Relaxed structures: Pm-3m YPd3(100) on Pm-3m ScPd3(100)

1 cell of YPd3(100) on 1 of ScPd3(100), with [001] along [010]; the film is strained by −2.9% and −2.9% in the plane and +2.9% along its normal. The learned potential PET-MAD placed the film on the substrate, for up to three pairs of terminations. DFT then relaxed up to 6 Å on each side of the interface, with the rest of the substrate held and the rest of the film rigid, and the same atoms of each slab alone.

The interface (18 Pd, 3 Sc and 3 Y atoms), relaxed in r2SCAN+rVV10:
24
Lattice="3.9657 0 0 0 3.9657 0 0 0 35.84" pbc="T T F"
Pd 1.98 0.001 6.774
Pd 3.964 1.983 6.774
Sc 0 0.001 8.63
Pd 1.982 1.985 8.703
Pd 1.981 0 10.663
Pd 3.965 1.983 10.663
Pd 1.983 1.983 12.586
Sc 0 0 12.655
Pd 1.983 0.001 14.573
Pd 0 1.983 14.573
Sc 0 0.001 16.541
Pd 1.983 1.984 16.532
Pd 1.984 0.001 18.487
Pd 0.001 1.984 18.487
Y 0.001 0.001 20.595
Pd 1.984 1.984 20.597
Pd 1.984 0.001 22.681
Pd 0.001 1.983 22.681
Y 0.002 0 24.756
Pd 1.984 1.984 24.761
Pd 1.984 0 26.878
Pd 0.001 1.983 26.878
Pd 1.982 1.982 28.791
Y 3.965 0.003 29.073

The strained slab of Pm-3m YPd3(100) alone (9 Pd and 3 Y atoms), relaxed in r2SCAN+rVV10:
12
Lattice="3.9657 0 0 0 3.9657 0 0 0 24" pbc="T T F"
Pd 0.002 1.982 6.722
Pd 1.985 3.965 6.722
Pd 1.985 1.982 8.769
Y 0.002 3.965 8.778
Pd 0.003 1.982 10.872
Pd 1.986 3.965 10.872
Y 0.004 3.964 12.947
Pd 1.985 1.983 12.952
Pd 0.002 1.981 15.069
Pd 1.985 3.964 15.068
Pd 1.984 1.98 16.982
Y 0.001 0.001 17.264

The interface (18 Pd, 3 Sc and 3 Y atoms), relaxed in r2SCAN+rVV10:
24
Lattice="3.9657 0 0 0 3.9657 0 0 0 35.84" pbc="T T F"
Sc 0 0 6.778
Pd 1.977 1.98 6.783
Pd 3.964 1.98 8.699
Pd 1.982 3.965 8.699
Pd 1.982 1.984 10.691
Sc 0 3.964 10.713
Pd 0.002 1.981 12.658
Pd 1.985 3.965 12.658
Pd 1.987 1.981 14.618
Sc 0.004 3.963 14.626
Pd 0.006 1.98 16.57
Pd 1.989 3.963 16.57
Pd 1.99 1.979 18.672
Y 0.008 3.962 18.678
Pd 0.009 1.979 20.766
Pd 1.992 3.962 20.766
Y 0.01 3.961 22.831
Pd 1.993 1.978 22.887
Pd 0.011 1.978 24.938
Pd 1.993 3.961 24.938
Pd 1.993 1.98 27.03
Y 0.01 3.962 27.058
Pd 0.009 1.979 29.078
Pd 1.991 3.963 29.078

The strained slab of Pm-3m YPd3(100) alone (9 Pd and 3 Y atoms), relaxed in r2SCAN+rVV10:
12
Lattice="3.9657 0 0 0 3.9657 0 0 0 24" pbc="T T F"
Y 0.014 3.958 6.862
Pd 1.996 1.976 7.023
Pd 0.014 1.976 8.952
Pd 1.997 3.958 8.952
Pd 1.997 1.976 11.044
Y 0.014 3.958 11.05
Pd 0.015 1.976 13.124
Pd 1.997 3.958 13.124
Pd 1.996 1.978 15.216
Y 0.014 3.959 15.244
Pd 0.012 1.977 17.263
Pd 1.994 3.96 17.264

The interface (18 Pd, 3 Sc and 3 Y atoms), relaxed in r2SCAN+rVV10:
24
Lattice="3.9657 0 0 0 3.9657 0 0 0 35.84" pbc="T T F"
Sc 0 0 6.781
Pd 1.977 1.98 6.786
Pd 3.964 1.98 8.702
Pd 1.982 3.965 8.702
Pd 1.982 1.984 10.694
Sc 0 3.964 10.716
Pd 1.983 0.001 12.665
Pd 0 1.983 12.668
Sc 0 0.001 14.629
Pd 1.983 1.984 14.634
Pd 1.983 0.001 16.582
Pd 0 1.984 16.579
Pd 0.001 0.001 18.511
Pd 1.984 1.984 18.498
Pd 1.984 0.002 20.574
Y 0.001 1.985 20.601
Pd 0.001 0.002 22.673
Pd 1.984 1.985 22.675
Pd 1.984 0.003 24.758
Y 0.002 1.984 24.753
Pd 0.001 0.001 26.875
Pd 1.983 1.984 26.875
Pd 1.982 0.001 28.788
Y 3.965 1.987 29.07
